Relaxed structures from a DFT study of N at the Σ5 (001) twist grain boundary in fcc Cu

They can include metastable forms and reference structures, such as a clean host or a free molecule. Learned potentials proposed many of the starting structures, and made any amorphous part.

A periodic cell (Cu150N), relaxed in r2SCAN with the first 20 atoms held:
151
Lattice="5.6536 5.6536 0 -5.6536 5.6536 0 -2.8221 -0.5261 27.4167" pbc="T T T"
Cu 0.778 2.521 0.184
Cu -0.217 4.824 0.183
Cu -3.695 6.005 0.18
Cu 1.959 6.004 0.18
Cu -1.391 6.999 0.187
Cu 4.263 6.999 0.187
Cu 0.778 8.175 0.184
Cu -0.217 10.479 0.183
Cu -1.39 2.632 25.441
Cu -3.695 3.625 25.447
Cu -5.87 4.803 25.442
Cu -0.216 4.804 25.442
Cu -4.876 7.107 25.445
Cu 0.778 7.106 25.445
Cu -1.39 8.286 25.441
Cu -3.695 9.279 25.447
Cu -2.543 0.307 25.665
Cu -2.543 5.96 25.665
Cu -5.37 3.142 27.379
Cu 0.284 3.142 27.379
Cu -0.878 3.111 1.917
Cu -4.221 4.223 1.916
Cu 1.433 4.223 1.917
Cu -1.994 5.337 1.915
Cu 3.66 5.337 1.915
Cu -3.106 7.649 1.917
Cu 2.547 7.648 1.919
Cu -0.878 8.766 1.916
Cu 0.279 0.84 1.979
Cu 0.28 6.492 1.978
Cu -1.431 1.399 3.715
Cu 0.839 2.538 3.717
Cu -2.554 3.661 3.726
Cu 3.099 3.659 3.725
Cu -0.293 4.784 3.714
Cu -3.676 5.921 3.716
Cu 1.978 5.92 3.719
Cu -1.431 7.053 3.714
Cu 0.838 8.192 3.715
Cu -0.293 10.437 3.716
Cu 0.268 0.827 5.495
Cu -0.861 3.088 5.504
Cu -4.255 4.221 5.504
Cu 1.398 4.221 5.506
Cu 3.664 5.349 5.505
Cu -1.99 5.35 5.505
Cu 0.267 6.481 5.493
Cu -3.125 7.612 5.506
Cu 2.528 7.612 5.504
Cu -0.863 8.742 5.506
Cu -1.431 1.384 7.283
Cu 0.829 2.517 7.29
Cu -2.561 3.649 7.288
Cu -0.301 4.78 7.294
Cu -3.697 5.909 7.285
Cu 1.955 5.913 7.287
Cu -1.43 7.037 7.287
Cu 0.828 8.172 7.285
Cu -2.562 9.304 7.289
Cu -0.299 10.431 7.297
Cu -0.869 3.066 9.075
Cu -4.255 4.204 9.079
Cu 1.393 4.214 9.075
Cu -2.008 5.332 9.077
Cu 3.64 5.347 9.074
Cu -5.398 6.467 9.077
Cu 0.266 6.477 9.079
Cu -3.136 7.598 9.065
Cu 2.524 7.605 9.067
Cu -0.871 8.727 9.076
Cu -5.979 4.763 10.831
Cu -0.306 4.767 10.821
Cu -1.461 7.033 10.836
Cu -1.459 1.382 10.878
Cu 0.837 2.488 10.865
Cu -2.564 3.605 10.894
Cu -3.7 5.902 10.869
Cu 1.965 5.942 10.896
Cu 0.849 8.157 10.873
Cu -2.591 9.286 10.857
Cu -0.765 3.058 12.64
Cu -4.311 4.24 12.612
Cu 1.363 4.268 12.616
Cu -1.987 5.192 12.642
Cu 3.653 5.28 12.643
Cu -5.474 6.421 12.634
Cu 0.258 6.444 12.641
Cu -0.842 8.764 12.608
Cu -3.258 7.641 12.775
Cu -3.095 1.971 12.861
N -1.502 6.987 13.394
Cu -0.226 4.753 14.626
Cu -5.921 4.856 14.592
Cu -1.46 2.531 14.824
Cu -3.595 3.731 14.799
Cu 2.058 3.715 14.812
Cu -2.586 6.024 14.829
Cu 3.081 5.996 14.817
Cu -4.822 7.2 14.788
Cu 0.936 7.171 14.836
Cu -1.386 8.246 14.902
Cu -4.245 5.424 16.533
Cu -0.825 0.874 16.558
Cu -3.094 2.027 16.623
Cu 0.279 3.172 16.563
Cu -1.946 4.302 16.556
Cu 1.407 5.402 16.558
Cu -0.811 6.522 16.584
Cu -3.113 7.686 16.614
Cu 0.313 8.844 16.572
Cu -1.933 9.956 16.569
Cu -2.528 0.317 18.356
Cu -1.398 2.589 18.357
Cu -3.66 3.73 18.359
Cu 1.989 3.722 18.358
Cu -0.271 4.845 18.368
Cu -5.913 4.856 18.367
Cu -2.538 5.975 18.351
Cu -4.805 7.11 18.356
Cu 0.859 7.109 18.359
Cu -1.392 8.245 18.351
Cu -0.841 0.889 20.143
Cu -3.101 2.016 20.132
Cu -5.359 3.147 20.145
Cu 0.293 3.146 20.149
Cu -1.968 4.279 20.139
Cu -4.229 5.412 20.14
Cu 1.424 5.407 20.139
Cu -0.841 6.542 20.136
Cu -3.101 7.67 20.128
Cu -1.965 9.929 20.134
Cu -2.539 0.314 21.91
Cu -1.416 2.577 21.922
Cu -3.66 3.708 21.919
Cu -5.93 4.845 21.92
Cu -0.275 4.846 21.922
Cu -2.537 5.97 21.913
Cu -4.797 7.092 21.921
Cu 0.855 7.091 21.92
Cu -1.416 8.229 21.921
Cu -3.659 9.359 21.92
Cu -3.097 1.981 23.713
Cu -5.366 3.136 23.652
Cu 0.288 3.136 23.653
Cu -1.986 4.292 23.717
Cu -4.212 5.406 23.717
Cu 1.443 5.406 23.717
Cu -6.523 6.518 23.712
Cu -0.869 6.518 23.714
Cu -3.097 7.634 23.716
Cu -1.985 9.945 23.715

A periodic cell (Cu150N), relaxed in r2SCAN with the first 20 atoms held:
151
Lattice="5.6536 5.6536 0 -5.6536 5.6536 0 -2.8221 -0.5261 27.4167" pbc="T T T"
Cu 0.778 2.521 0.184
Cu -0.217 4.824 0.183
Cu -3.695 6.005 0.18
Cu 1.959 6.004 0.18
Cu -1.391 6.999 0.187
Cu 4.263 6.999 0.187
Cu 0.778 8.175 0.184
Cu -0.217 10.479 0.183
Cu -1.39 2.632 25.441
Cu -3.695 3.625 25.447
Cu -5.87 4.803 25.442
Cu -0.216 4.804 25.442
Cu -4.876 7.107 25.445
Cu 0.778 7.106 25.445
Cu -1.39 8.286 25.441
Cu -3.695 9.279 25.447
Cu -2.543 0.307 25.665
Cu -2.543 5.96 25.665
Cu -5.37 3.142 27.379
Cu 0.284 3.142 27.379
Cu -0.867 3.115 1.918
Cu -4.209 4.226 1.915
Cu 1.444 4.226 1.913
Cu -1.983 5.342 1.916
Cu 3.672 5.342 1.915
Cu -3.094 7.651 1.917
Cu 2.559 7.651 1.918
Cu -0.866 8.768 1.917
Cu 0.291 0.843 1.98
Cu 0.291 6.497 1.98
Cu -1.407 1.407 3.717
Cu 0.863 2.546 3.715
Cu -2.531 3.668 3.725
Cu 3.122 3.668 3.724
Cu -0.269 4.79 3.715
Cu -3.654 5.929 3.717
Cu 2 5.927 3.715
Cu -1.407 7.061 3.716
Cu 0.863 8.199 3.718
Cu -0.27 10.443 3.715
Cu 0.302 0.837 5.494
Cu -0.827 3.1 5.505
Cu -4.221 4.234 5.505
Cu 1.433 4.232 5.506
Cu -1.957 5.359 5.505
Cu 3.696 5.36 5.504
Cu 0.302 6.49 5.494
Cu -3.09 7.624 5.506
Cu 2.563 7.623 5.504
Cu -0.828 8.753 5.505
Cu -1.387 1.397 7.286
Cu 0.872 2.532 7.287
Cu -2.516 3.663 7.285
Cu -0.252 4.795 7.298
Cu -3.65 5.927 7.289
Cu 2.003 5.925 7.286
Cu -1.384 7.051 7.285
Cu 0.873 8.186 7.287
Cu -2.516 9.318 7.29
Cu -0.255 10.448 7.293
Cu -0.823 3.083 9.074
Cu -4.198 4.228 9.073
Cu 1.448 4.225 9.077
Cu -1.943 5.353 9.076
Cu 3.702 5.363 9.077
Cu -5.343 6.492 9.075
Cu 0.32 6.496 9.081
Cu -3.073 7.615 9.064
Cu 2.574 7.621 9.068
Cu -0.808 8.742 9.077
Cu -5.894 4.795 10.819
Cu -0.241 4.773 10.833
Cu -2.509 9.293 10.835
Cu -1.416 1.411 10.896
Cu 0.892 2.508 10.857
Cu -2.512 3.64 10.876
Cu -3.617 5.935 10.863
Cu 2.022 5.946 10.874
Cu -1.38 7.054 10.869
Cu 0.921 8.188 10.893
Cu -0.754 3.102 12.642
Cu -4.189 4.332 12.635
Cu 1.416 4.26 12.614
Cu -1.9 5.279 12.636
Cu 3.739 5.358 12.636
Cu 0.282 6.444 12.614
Cu -5.396 6.465 12.616
Cu -0.667 8.768 12.639
Cu -3.114 7.5 12.77
Cu -3.098 2.005 12.859
N -2.461 9.256 13.393
Cu -0.325 4.836 14.592
Cu -5.875 4.878 14.623
Cu -1.46 2.528 14.818
Cu -3.646 3.65 14.819
Cu -2.663 5.943 14.791
Cu 3.017 6.036 14.834
Cu -4.834 7.158 14.811
Cu 0.808 7.164 14.798
Cu -1.487 8.176 14.829
Cu 1.938 3.715 14.905
Cu -0.887 6.516 16.534
Cu -0.865 0.858 16.558
Cu -3.142 2.011 16.62
Cu 0.232 3.169 16.57
Cu -1.99 4.279 16.557
Cu -4.29 5.384 16.563
Cu 1.345 5.417 16.571
Cu -3.15 7.645 16.616
Cu 0.235 8.816 16.553
Cu -1.986 9.947 16.584
Cu -1.431 2.577 18.358
Cu -3.704 3.707 18.356
Cu 1.946 3.712 18.351
Cu -5.96 4.834 18.368
Cu -0.318 4.844 18.366
Cu -2.572 5.955 18.354
Cu 3.084 5.965 18.357
Cu -4.841 7.096 18.358
Cu 0.806 7.101 18.358
Cu -1.436 8.224 18.353
Cu -0.87 0.878 20.14
Cu -3.132 2.006 20.132
Cu -5.392 3.137 20.149
Cu 0.264 3.139 20.145
Cu -2.001 4.264 20.141
Cu -4.26 5.397 20.139
Cu 1.392 5.4 20.134
Cu -0.874 6.532 20.14
Cu -3.133 7.661 20.127
Cu -2 9.919 20.134
Cu -2.559 0.308 21.909
Cu -1.435 2.569 21.921
Cu -3.681 3.699 21.922
Cu -5.952 4.839 21.923
Cu -0.297 4.838 21.92
Cu -2.559 5.962 21.911
Cu -4.818 7.086 21.919
Cu 0.833 7.084 21.919
Cu -1.438 8.223 21.923
Cu -3.68 9.353 21.92
Cu -3.109 1.976 23.714
Cu -5.378 3.131 23.653
Cu 0.276 3.132 23.652
Cu -1.996 4.288 23.715
Cu -4.222 5.403 23.715
Cu 1.431 5.402 23.715
Cu -6.534 6.515 23.715
Cu -0.881 6.514 23.715
Cu -3.108 7.63 23.716
Cu -1.996 9.942 23.716

A periodic cell (Cu150N), relaxed in r2SCAN with the first 20 atoms held:
151
Lattice="5.6536 5.6536 0 -5.6536 5.6536 0 -2.8221 -0.5261 27.4167" pbc="T T T"
Cu 0.778 2.521 0.184
Cu -0.217 4.824 0.183
Cu -3.695 6.005 0.18
Cu 1.959 6.004 0.18
Cu -1.391 6.999 0.187
Cu 4.263 6.999 0.187
Cu 0.778 8.175 0.184
Cu -0.217 10.479 0.183
Cu -1.39 2.632 25.441
Cu -3.695 3.625 25.447
Cu -5.87 4.803 25.442
Cu -0.216 4.804 25.442
Cu -4.876 7.107 25.445
Cu 0.778 7.106 25.445
Cu -1.39 8.286 25.441
Cu -3.695 9.279 25.447
Cu -2.543 0.307 25.665
Cu -2.543 5.96 25.665
Cu -5.37 3.142 27.379
Cu 0.284 3.142 27.379
Cu -0.872 3.111 1.918
Cu -4.213 4.222 1.915
Cu 1.44 4.223 1.915
Cu -1.986 5.337 1.914
Cu 3.666 5.338 1.915
Cu -3.099 7.649 1.918
Cu 2.554 7.648 1.919
Cu -0.872 8.765 1.917
Cu 0.286 0.839 1.979
Cu 0.286 6.492 1.98
Cu -1.418 1.399 3.716
Cu 0.852 2.537 3.715
Cu -2.54 3.66 3.726
Cu 3.113 3.661 3.726
Cu -0.279 4.782 3.716
Cu -3.662 5.921 3.715
Cu 1.99 5.92 3.718
Cu -1.416 7.053 3.715
Cu 0.852 8.193 3.716
Cu -0.279 10.437 3.714
Cu 0.288 0.826 5.493
Cu -0.843 3.087 5.505
Cu -4.234 4.223 5.505
Cu 1.418 4.221 5.504
Cu -1.971 5.349 5.505
Cu 3.684 5.349 5.505
Cu 0.287 6.482 5.495
Cu -3.104 7.612 5.503
Cu 2.549 7.613 5.505
Cu -0.841 8.743 5.506
Cu -1.404 1.382 7.285
Cu 0.855 2.517 7.285
Cu -2.533 3.648 7.291
Cu -0.273 4.781 7.293
Cu -3.67 5.91 7.288
Cu 1.983 5.909 7.283
Cu -1.404 7.04 7.284
Cu 0.857 8.173 7.289
Cu -2.536 9.304 7.288
Cu -0.273 10.435 7.298
Cu -0.835 3.066 9.073
Cu -4.222 4.205 9.079
Cu 1.425 4.209 9.076
Cu -1.97 5.343 9.071
Cu 3.673 5.34 9.077
Cu -5.366 6.475 9.079
Cu 0.295 6.48 9.075
Cu -3.101 7.604 9.062
Cu 2.563 7.592 9.066
Cu -0.841 8.725 9.073
Cu -5.943 4.763 10.82
Cu -0.272 4.772 10.814
Cu -1.421 1.37 10.904
Cu 0.879 2.493 10.88
Cu -2.518 3.606 10.862
Cu -3.642 5.926 10.851
Cu 1.997 5.922 10.88
Cu -1.425 7.047 10.877
Cu 0.889 8.145 10.865
Cu -2.552 9.277 10.872
Cu -4.223 4.197 12.535
Cu -0.771 3.069 12.637
Cu 1.364 4.265 12.615
Cu -1.9 5.276 12.605
Cu -5.413 6.429 12.611
Cu 0.246 6.455 12.622
Cu -0.777 8.734 12.622
Cu 3.657 5.245 12.652
Cu -3.093 1.937 12.846
Cu -3.056 7.697 12.814
N -4.311 5.463 14.037
Cu -0.263 4.827 14.577
Cu -6.069 4.813 14.669
Cu -1.469 2.551 14.826
Cu -3.649 3.69 14.823
Cu 2.071 3.74 14.797
Cu -2.559 6.014 14.801
Cu 3.02 6.03 14.807
Cu 0.839 7.173 14.793
Cu -4.803 7.254 14.797
Cu -1.451 8.186 14.824
Cu 0.274 3.192 16.541
Cu -0.849 6.513 16.541
Cu -0.861 0.89 16.568
Cu -3.142 2.033 16.604
Cu -1.967 4.295 16.562
Cu -4.277 5.416 16.601
Cu 1.378 5.415 16.557
Cu -3.122 7.687 16.616
Cu 0.249 8.817 16.577
Cu -1.979 9.96 16.572
Cu -2.561 0.328 18.356
Cu -1.418 2.593 18.351
Cu -3.689 3.721 18.357
Cu 1.966 3.728 18.358
Cu -0.291 4.847 18.364
Cu -5.951 4.85 18.369
Cu -2.55 5.975 18.352
Cu -4.828 7.118 18.355
Cu 0.823 7.105 18.359
Cu -1.421 8.238 18.357
Cu -0.86 0.891 20.141
Cu -3.121 2.019 20.13
Cu 0.276 3.147 20.148
Cu -1.986 4.276 20.139
Cu -4.249 5.411 20.138
Cu 1.404 5.41 20.143
Cu -0.861 6.54 20.14
Cu -3.121 7.67 20.132
Cu -1.986 9.932 20.137
Cu -5.381 3.146 20.15
Cu -2.552 0.315 21.911
Cu -1.428 2.576 21.923
Cu -3.674 3.707 21.92
Cu -5.942 4.846 21.921
Cu -0.289 4.846 21.922
Cu -2.552 5.968 21.911
Cu -4.811 7.092 21.921
Cu 0.844 7.092 21.922
Cu -1.429 8.23 21.922
Cu -3.672 9.361 21.921
Cu -3.104 1.981 23.713
Cu -5.372 3.137 23.653
Cu 0.28 3.136 23.652
Cu -1.993 4.292 23.716
Cu -4.218 5.406 23.716
Cu 1.436 5.406 23.718
Cu -6.53 6.518 23.714
Cu -0.875 6.519 23.712
Cu -3.104 7.633 23.715
Cu -1.992 9.945 23.714

A periodic cell (Cu150N), relaxed in r2SCAN with the first 20 atoms held:
151
Lattice="5.6536 5.6536 0 -5.6536 5.6536 0 -2.8221 -0.5261 27.4167" pbc="T T T"
Cu 0.778 2.521 0.184
Cu -0.217 4.824 0.183
Cu -3.695 6.005 0.18
Cu 1.959 6.004 0.18
Cu -1.391 6.999 0.187
Cu 4.263 6.999 0.187
Cu 0.778 8.175 0.184
Cu -0.217 10.479 0.183
Cu -1.39 2.632 25.441
Cu -3.695 3.625 25.447
Cu -5.87 4.803 25.442
Cu -0.216 4.804 25.442
Cu -4.876 7.107 25.445
Cu 0.778 7.106 25.445
Cu -1.39 8.286 25.441
Cu -3.695 9.279 25.447
Cu -2.543 0.307 25.665
Cu -2.543 5.96 25.665
Cu -5.37 3.142 27.379
Cu 0.284 3.142 27.379
Cu -0.882 3.122 1.917
Cu -4.224 4.233 1.916
Cu 1.429 4.233 1.917
Cu -1.996 5.348 1.915
Cu 3.656 5.349 1.915
Cu -3.108 7.66 1.916
Cu 2.544 7.66 1.917
Cu -0.882 8.776 1.917
Cu 0.275 0.851 1.979
Cu 0.275 6.503 1.98
Cu -1.438 1.42 3.716
Cu 0.832 2.558 3.715
Cu -2.561 3.682 3.725
Cu 3.092 3.681 3.728
Cu -0.3 4.803 3.717
Cu -3.683 5.943 3.715
Cu 1.97 5.942 3.715
Cu -1.438 7.075 3.716
Cu 0.831 8.213 3.717
Cu -0.299 10.458 3.714
Cu 0.257 0.858 5.495
Cu -0.873 3.118 5.505
Cu -4.264 4.254 5.504
Cu 1.388 4.253 5.505
Cu -2.002 5.381 5.506
Cu 3.652 5.38 5.505
Cu 0.257 6.511 5.494
Cu -3.136 7.642 5.506
Cu 2.518 7.643 5.503
Cu -0.873 8.774 5.505
Cu -1.445 1.424 7.288
Cu 0.813 2.56 7.286
Cu -2.575 3.689 7.288
Cu 3.078 3.689 7.292
Cu -0.317 4.82 7.297
Cu -3.711 5.951 7.287
Cu 1.943 5.952 7.283
Cu -1.443 7.08 7.285
Cu 0.815 8.215 7.286
Cu -0.314 10.475 7.294
Cu -0.892 3.119 9.08
Cu -4.274 4.253 9.078
Cu 1.371 4.262 9.076
Cu -2.022 5.391 9.075
Cu 3.623 5.388 9.075
Cu -5.418 6.527 9.079
Cu 0.249 6.533 9.074
Cu 2.507 7.647 9.069
Cu -3.151 7.653 9.063
Cu -0.884 8.777 9.075
Cu -5.989 4.822 10.82
Cu -0.335 4.844 10.83
Cu -3.718 5.978 10.837
Cu -1.496 1.429 10.896
Cu 0.807 2.562 10.869
Cu -2.596 3.673 10.872
Cu 1.937 5.976 10.877
Cu -1.464 7.109 10.859
Cu 0.843 8.206 10.895
Cu -2.609 9.334 10.864
Cu -0.855 3.173 12.611
Cu -4.316 4.264 12.635
Cu 1.319 4.334 12.628
Cu 3.608 5.282 12.642
Cu -1.99 5.356 12.615
Cu -5.564 6.505 12.643
Cu 0.182 6.516 12.643
Cu -0.831 8.806 12.616
Cu -3.114 7.775 12.773
Cu -3.129 1.966 12.861
N -3.77 6.016 13.396
Cu -6.004 4.765 14.625
Cu -0.244 4.804 14.589
Cu -1.376 2.482 14.801
Cu -3.585 3.61 14.834
Cu 2.098 3.706 14.785
Cu 3.081 6 14.822
Cu -4.735 7.12 14.825
Cu 0.888 7.119 14.814
Cu -1.391 8.141 14.817
Cu -2.504 5.931 14.902
Cu 0.322 3.131 16.531
Cu -0.801 0.832 16.555
Cu -3.081 1.982 16.62
Cu -1.913 4.229 16.571
Cu -4.236 5.353 16.584
Cu 1.422 5.367 16.554
Cu -0.799 6.477 16.569
Cu -3.075 7.654 16.614
Cu 0.298 8.788 16.559
Cu -1.932 9.916 16.563
Cu -2.515 5.934 18.349
Cu -2.518 0.286 18.354
Cu -1.374 2.548 18.357
Cu -3.652 3.681 18.358
Cu 2.004 3.692 18.355
Cu -5.913 4.812 18.368
Cu -0.247 4.802 18.365
Cu -4.786 7.079 18.353
Cu 0.864 7.071 18.358
Cu -1.381 8.207 18.357
Cu -0.827 0.859 20.14
Cu -3.091 1.988 20.131
Cu -5.351 3.119 20.149
Cu 0.307 3.118 20.148
Cu -1.957 4.247 20.134
Cu -4.219 5.381 20.135
Cu 1.436 5.382 20.141
Cu -0.83 6.511 20.135
Cu -3.091 7.64 20.126
Cu -1.958 9.903 20.138
Cu -2.53 0.296 21.911
Cu -1.407 2.556 21.919
Cu -3.652 3.688 21.92
Cu -5.921 4.826 21.923
Cu -0.269 4.826 21.919
Cu -2.532 5.949 21.91
Cu -4.79 7.071 21.922
Cu 0.863 7.072 21.92
Cu -1.409 8.209 21.919
Cu -3.652 9.34 21.921
Cu -3.093 1.971 23.715
Cu -5.362 3.125 23.653
Cu 0.291 3.125 23.653
Cu -1.981 4.281 23.714
Cu -4.207 5.396 23.718
Cu 1.446 5.397 23.716
Cu -6.52 6.509 23.714
Cu -0.866 6.508 23.712
Cu -3.092 7.623 23.716
Cu -1.982 9.934 23.713

A periodic cell (Cu150N), relaxed in r2SCAN with the first 20 atoms held:
151
Lattice="5.6536 5.6536 0 -5.6536 5.6536 0 -2.8221 -0.5261 27.4167" pbc="T T T"
Cu 0.778 2.521 0.184
Cu -0.217 4.824 0.183
Cu -3.695 6.005 0.18
Cu 1.959 6.004 0.18
Cu -1.391 6.999 0.187
Cu 4.263 6.999 0.187
Cu 0.778 8.175 0.184
Cu -0.217 10.479 0.183
Cu -1.39 2.632 25.441
Cu -3.695 3.625 25.447
Cu -5.87 4.803 25.442
Cu -0.216 4.804 25.442
Cu -4.876 7.107 25.445
Cu 0.778 7.106 25.445
Cu -1.39 8.286 25.441
Cu -3.695 9.279 25.447
Cu -2.543 0.307 25.665
Cu -2.543 5.96 25.665
Cu -5.37 3.142 27.379
Cu 0.284 3.142 27.379
Cu -0.883 3.114 1.916
Cu -4.225 4.226 1.917
Cu 1.429 4.226 1.915
Cu -1.998 5.341 1.915
Cu 3.656 5.341 1.915
Cu -3.108 7.651 1.918
Cu 2.544 7.652 1.917
Cu -0.881 8.768 1.917
Cu 0.275 0.842 1.979
Cu 0.276 6.497 1.979
Cu -1.437 1.406 3.716
Cu 0.832 2.544 3.714
Cu -2.561 3.667 3.726
Cu 3.093 3.667 3.725
Cu -0.3 4.789 3.714
Cu -3.682 5.927 3.716
Cu 1.97 5.927 3.716
Cu -1.437 7.058 3.716
Cu 0.831 8.198 3.718
Cu -0.301 10.444 3.717
Cu 0.258 0.838 5.495
Cu -0.872 3.098 5.505
Cu -4.263 4.231 5.505
Cu 1.388 4.23 5.504
Cu -2 5.357 5.506
Cu 3.651 5.36 5.507
Cu 0.258 6.489 5.494
Cu -3.136 7.621 5.503
Cu 2.519 7.622 5.505
Cu -0.874 8.752 5.504
Cu -1.444 1.396 7.288
Cu 0.814 2.532 7.289
Cu -2.574 3.658 7.291
Cu -0.313 4.791 7.298
Cu -3.707 5.922 7.284
Cu 1.942 5.922 7.284
Cu -1.444 7.05 7.286
Cu 0.813 8.185 7.283
Cu -2.576 9.315 7.287
Cu -0.313 10.446 7.292
Cu -0.89 3.083 9.081
Cu -4.271 4.22 9.074
Cu 1.379 4.228 9.078
Cu -2.024 5.356 9.073
Cu 3.624 5.352 9.071
Cu -5.406 6.486 9.072
Cu 0.244 6.496 9.078
Cu -3.145 7.617 9.062
Cu 2.497 7.605 9.064
Cu -0.888 8.744 9.074
Cu -5.981 4.787 10.813
Cu -0.336 4.804 10.82
Cu -1.493 1.378 10.863
Cu 0.832 2.502 10.851
Cu -2.607 3.625 10.866
Cu -3.703 5.938 10.878
Cu 1.926 5.936 10.901
Cu -1.474 7.068 10.873
Cu 0.825 8.172 10.876
Cu -2.604 9.292 10.88
Cu -0.899 3.078 12.534
Cu -4.299 4.268 12.619
Cu 1.326 4.276 12.607
Cu -2.019 5.288 12.629
Cu 3.618 5.286 12.64
Cu -5.476 6.413 12.604
Cu 0.152 6.512 12.648
Cu -0.831 8.806 12.616
Cu -3.163 1.961 12.846
Cu -3.056 7.577 12.814
N 0.36 3.202 14.042
Cu -5.932 4.799 14.579
Cu -0.297 4.956 14.666
Cu -1.418 2.546 14.829
Cu -3.588 3.703 14.796
Cu 2.15 3.694 14.798
Cu -2.574 5.994 14.823
Cu 3.104 6.014 14.825
Cu -4.749 7.101 14.797
Cu 0.92 7.177 14.803
Cu -1.371 8.127 14.802
Cu -4.251 5.394 16.539
Cu -1.913 9.925 16.542
Cu -0.812 0.856 16.563
Cu -3.075 2.029 16.604
Cu 0.31 3.165 16.601
Cu -1.943 4.293 16.58
Cu 1.438 5.405 16.567
Cu -0.798 6.522 16.572
Cu -3.076 7.665 16.615
Cu 0.31 8.818 16.558
Cu -2.514 0.307 18.35
Cu -1.384 2.578 18.356
Cu -3.657 3.718 18.359
Cu 2.011 3.716 18.354
Cu -5.913 4.835 18.365
Cu -0.255 4.84 18.368
Cu -2.525 5.965 18.355
Cu -4.788 7.095 18.355
Cu 0.876 7.104 18.356
Cu -1.376 8.231 18.358
Cu -0.831 0.88 20.141
Cu -3.089 2.008 20.129
Cu 0.304 3.139 20.149
Cu -1.959 4.27 20.139
Cu -4.223 5.403 20.14
Cu 1.436 5.401 20.14
Cu -0.828 6.532 20.136
Cu -3.091 7.662 20.131
Cu -1.958 9.922 20.139
Cu -5.349 3.139 20.153
Cu -2.531 0.31 21.912
Cu -1.408 2.571 21.921
Cu -3.653 3.7 21.921
Cu -5.922 4.84 21.922
Cu -0.269 4.84 21.921
Cu -2.531 5.963 21.91
Cu -4.792 7.087 21.922
Cu 0.863 7.087 21.921
Cu -1.409 8.223 21.921
Cu -3.653 9.354 21.921
Cu -3.094 1.977 23.714
Cu -5.363 3.133 23.654
Cu 0.291 3.133 23.653
Cu -1.982 4.289 23.716
Cu -4.207 5.403 23.716
Cu 1.446 5.403 23.717
Cu -6.519 6.516 23.713
Cu -0.866 6.515 23.711
Cu -3.094 7.63 23.716
Cu -1.982 9.942 23.714
